Relaxed surfaces of MnCuCl3 (C2/m)

Miller indices refer to the conventional cell with roughly a = 6.4 Å, b = 11.1 Å, c = 6.4 Å, beta = 109.6°. A slab's termination, or an adsorbate's site, needn't be the most stable one. Unless it was free, the lattice is the bulk crystal's, which may come from another functional.

A (001) slab (12 Cl, 4 Cu and 4 Mn atoms), relaxed in r2SCAN+rVV10+U:
20
Lattice="6.4194 0 0 3.2097 5.5699 0 0 0 23.0529" pbc="T T F"
Cl 1.041 0 7.175
Cl 4.097 1.924 7.167
Cl 7.307 3.646 7.167
Cu 5.227 0 7.473
Mn 2.003 1.864 8.593
Mn 5.213 3.706 8.593
Cl 6.342 1.961 10.041
Cl 3.132 3.609 10.041
Cl 2.968 0 10.105
Cu 5.241 0 10.095
Cl 5.215 0 12.948
Cu 2.941 0 12.958
Cl 1.84 1.96 13.012
Cl 5.05 3.61 13.012
Mn 6.18 1.864 14.46
Mn 2.97 3.706 14.46
Cu 2.954 0 15.581
Cl 0.721 0 15.88
Cl 4.085 1.925 15.885
Cl 7.294 3.645 15.885
